Relaxed surfaces of AlCo2Rh3S8 (R3m)

Miller indices refer to the conventional cell with roughly a = 6.9 Å, c = 16.9 Å. A slab's termination, or an adsorbate's site, needn't be the most stable one. Unless it was free, the lattice is the bulk crystal's, which may come from another functional.

A (01-12) slab (4 Al, 8 Co, 12 Rh and 32 S atoms, net moment 2 μB), relaxed in r2SCAN+rVV10 with the first 28 atoms held:
56
Lattice="6.8729 0 0 0 6.9923 0 0 0 32.519" pbc="T T F"
Co 1.64 3.496 12.003
S 5.117 1.59 13.067
S 5.117 5.403 13.067
Rh 3.331 0 13.162
Co 6.814 0 13.163
S 1.58 1.541 13.184
S 1.58 5.451 13.184
Al 5.051 3.496 14.338
S 0.004 0 15.424
S 3.21 0 15.489
Rh 1.613 1.709 15.531
Rh 1.613 5.283 15.531
S 0.039 3.496 15.622
S 3.207 3.496 15.682
Co 5.047 0 16.837
S 1.652 1.906 17.9
S 1.652 5.086 17.9
S 4.987 1.955 18.017
Co 3.348 3.496 17.996
Rh 6.738 3.496 17.995
S 4.987 5.038 18.017
Al 1.585 0 19.172
S 3.411 3.496 20.257
S 6.617 3.496 20.322
Rh 5.02 1.787 20.364
Rh 5.02 5.205 20.364
S 3.446 0 20.456
S 6.614 0 20.516
S 1.753 1.93 8.116
S 1.753 5.063 8.116
S 5.074 2.033 8.255
S 5.074 4.96 8.255
Rh 0.033 3.496 8.429
Co 3.366 3.496 8.521
Co 5.153 0 8.98
Al 1.685 0 9.298
S 3.494 0 10.706
S 6.741 0 10.727
Rh 5.105 1.872 10.745
S 6.73 3.496 10.68
Rh 5.105 5.12 10.745
S 3.46 3.496 10.75
Co 1.57 3.496 21.713
S 5.057 1.579 22.73
S 5.057 5.414 22.73
Rh 3.251 0 22.811
Co 6.759 0 22.802
S 1.511 1.519 22.854
S 1.511 5.474 22.854
Al 5 3.496 24.061
S 6.86 0 25.051
Rh 1.539 1.735 25.084
Rh 1.539 5.258 25.084
S 3.101 0 25.165
S 3.131 3.496 25.29
S 6.851 3.496 25.311

A (0001) slab (4 Al, 8 Co, 12 Rh and 32 S atoms), relaxed in r2SCAN+rVV10 with the first 22 atoms held:
56
Lattice="6.9923 0 0 0 11.895 0 0 0 24.7627" pbc="T T F"
S 3.496 5.875 11.182
S 0 11.823 11.182
S 3.496 0.087 11.292
S 1.906 2.795 11.32
S 5.086 2.795 11.32
S 0 6.034 11.292
S 1.59 8.743 11.32
S 5.403 8.743 11.32
Al 0 3.867 12.007
Al 3.496 9.815 12.007
Co 3.496 1.885 12.755
Co 0 7.832 12.755
Co 3.496 5.9 13.46
Co 0 11.847 13.46
S 1.955 0.946 14.099
S 5.038 0.946 14.099
S 3.496 3.686 14.123
S 1.541 6.894 14.099
S 5.451 6.894 14.099
S 0 9.633 14.123
S 0 3.826 14.268
S 3.496 9.774 14.268
Co 3.496 5.904 7.807
Co 0 11.852 7.807
Co 0 3.919 7.957
Co 3.496 9.867 7.957
S 0 1.921 8.648
S 3.496 1.88 8.644
S 1.786 4.874 8.571
S 5.207 4.874 8.571
S 0 7.828 8.644
S 3.496 7.868 8.648
S 1.71 10.822 8.571
S 5.282 10.822 8.571
Rh 1.749 0.898 9.903
Rh 5.243 0.898 9.903
Rh 3.496 3.876 9.903
Rh 1.747 6.846 9.903
Rh 5.245 6.846 9.903
Rh 0 9.823 9.903
Rh 1.778 2.834 15.511
Rh 5.214 2.834 15.511
Rh 0 5.839 15.53
Rh 1.718 8.782 15.511
Rh 5.274 8.782 15.511
Rh 3.496 11.787 15.53
Al 3.496 5.783 16.511
Al 0 11.73 16.511
S 3.496 1.87 16.761
S 0 7.817 16.761
S 0 1.993 16.856
S 1.606 4.747 16.909
S 5.386 4.747 16.909
S 3.496 7.94 16.856
S 1.89 10.695 16.909
S 5.103 10.695 16.909

A (11-23) slab (8 Al, 16 Co, 24 Rh and 64 S atoms), relaxed in r2SCAN+rVV10 with the first 46 atoms held:
112
Lattice="11.9307 0 0 3.7006 13.2316 0 0 0 27.1969" pbc="T T F"
Co 10.985 2.094 11.198
Co 12.835 8.71 11.198
S 2.028 4.758 11.439
S 3.878 11.373 11.439
S 1.157 1.305 11.617
S 3.007 7.921 11.617
S 6.998 1.331 11.718
S 7.943 4.866 11.687
S 8.849 7.947 11.718
S 9.793 11.482 11.687
Rh 4.963 0.254 12.31
Rh 6.814 6.87 12.31
S 4.814 5.786 12.914
S 6.664 12.402 12.914
S 3.92 2.241 12.971
S 5.77 8.857 12.971
S 10.712 5.746 13.056
S 12.562 12.362 13.056
S 9.831 2.327 13.188
S 11.682 8.943 13.188
Al 12.86 5.033 13.421
Al 14.71 11.648 13.421
Rh 2.034 1.131 13.771
Co 8 1.156 13.811
Rh 8.909 4.395 13.814
Rh 3.884 7.747 13.771
Co 9.85 7.771 13.811
Rh 10.759 11.011 13.814
Co 5.003 3.869 14.141
Co 6.853 10.485 14.141
S 7.976 6.532 14.382
S 9.826 13.148 14.382
S 0.11 0.025 14.63
S 7.105 3.079 14.559
S 1.961 6.641 14.63
S 8.955 9.695 14.559
S 1.016 3.106 14.66
S 2.867 9.722 14.66
Rh 10.912 2.029 15.253
Rh 12.762 8.644 15.253
S 8.912 0.945 15.857
S 9.868 4.016 15.914
S 10.762 7.561 15.857
S 11.719 10.631 15.914
S 2.88 0.905 15.998
S 4.73 7.52 15.998
S 10.739 2.275 7.226
S 12.589 8.891 7.226
S 11.623 5.477 7.352
S 13.473 12.092 7.352
Rh 8.958 0.951 8.053
Rh 10.809 7.567 8.053
Co 9.955 4.219 8.196
Co 11.805 10.834 8.196
S 7.98 3.054 8.483
S 9.83 9.67 8.483
S 2.006 3.112 8.719
S 9.011 6.202 8.656
S 3.856 9.727 8.719
S 10.861 12.818 8.656
Al 12.197 1.739 8.847
S 2.907 6.253 8.794
Al 14.048 8.354 8.847
S 4.757 12.868 8.794
Rh 12.842 5.116 9.38
Rh 14.692 11.731 9.38
S 9.915 0.49 10.033
S 11.765 7.106 10.033
S 4.767 3.988 10.068
S 6.617 10.604 10.068
S 10.975 3.995 10.2
S 12.825 10.611 10.2
S 3.855 0.559 10.276
S 5.705 7.174 10.276
Al 6.861 3.285 10.419
Al 8.711 9.901 10.419
Rh 2.97 2.64 10.845
Rh 9.884 5.973 10.847
Rh 4.821 9.256 10.845
Rh 11.734 12.589 10.847
Co 3.894 5.986 10.854
Co 5.744 12.602 10.854
S 3.831 4.072 16.103
S 5.681 10.688 16.103
Al 5.034 0.182 16.393
Al 6.884 6.798 16.393
Co 1.959 3.016 16.613
Co 3.809 9.632 16.613
Rh 7.888 2.917 16.67
Rh 2.888 6.137 16.73
Rh 9.738 9.533 16.67
Rh 4.739 12.753 16.73
Co 10.949 5.631 16.916
Co 12.799 12.247 16.916
S 12.963 4.883 17.365
S 14.813 11.499 17.365
S 12.064 1.69 17.451
S 13.914 8.306 17.451
S 6.083 1.781 17.598
S 6.869 4.841 17.575
S 7.933 8.397 17.598
S 8.719 11.456 17.575
Rh 4.858 3.746 18.133
Rh 6.708 10.362 18.133
Co 2.049 1.256 18.485
Co 3.9 7.872 18.485
Rh 2.296 3.815 19
S 3.733 5.645 18.956
Rh 4.147 10.431 19
S 5.583 12.261 18.956
S 3.635 2.193 19.662
S 5.485 8.808 19.662

A (10-11) slab (4 Al, 8 Co, 12 Rh and 32 S atoms), relaxed in r2SCAN+rVV10 with the first 22 atoms held:
56
Lattice="6.9923 0 0 0 11.827 0 0 0 24.8468" pbc="T T F"
S 3.496 0.044 10.506
S 0 5.957 10.506
S 1.955 2.978 10.616
S 5.038 2.978 10.616
S 3.496 5.801 10.62
S 1.541 8.891 10.616
S 5.451 8.891 10.616
S 0 11.714 10.62
Co 0 2.047 11.345
Co 3.496 7.961 11.345
Rh 3.496 3.969 12.059
Rh 0 9.882 12.059
Al 3.496 0.008 12.787
Al 0 5.921 12.787
S 3.496 2.129 13.568
S 1.906 4.92 13.574
S 5.086 4.92 13.574
S 0 8.043 13.568
S 1.59 10.833 13.574
S 5.403 10.833 13.574
S 0 1.947 13.654
S 3.496 7.86 13.654
S 1.926 0.964 7.95
S 5.067 0.964 7.95
S 0 4.095 7.908
S 1.571 6.877 7.95
S 5.422 6.877 7.95
S 3.496 10.009 7.908
S 3.496 3.885 8.078
S 0 9.798 8.078
Al 0 1.953 8.358
Al 3.496 7.866 8.358
Co 3.496 1.986 9.288
Rh 1.765 4.916 9.274
Rh 5.228 4.916 9.274
Co 0 7.9 9.288
Rh 1.732 10.83 9.274
Rh 5.261 10.83 9.274
Co 0 0.022 14.882
Rh 1.736 2.98 14.927
Rh 5.256 2.98 14.927
Co 3.496 5.935 14.882
Rh 1.76 8.893 14.927
Rh 5.232 8.893 14.927
S 3.496 4.023 16.134
S 0 9.937 16.134
S 1.523 1.011 16.209
S 5.469 1.011 16.209
S 0 3.936 16.222
S 1.973 6.925 16.209
S 5.019 6.925 16.209
S 3.496 9.849 16.222
Co 3.496 0.179 16.617
Co 0 6.092 16.617
Rh 0 2.013 17.527
Rh 3.496 7.926 17.527
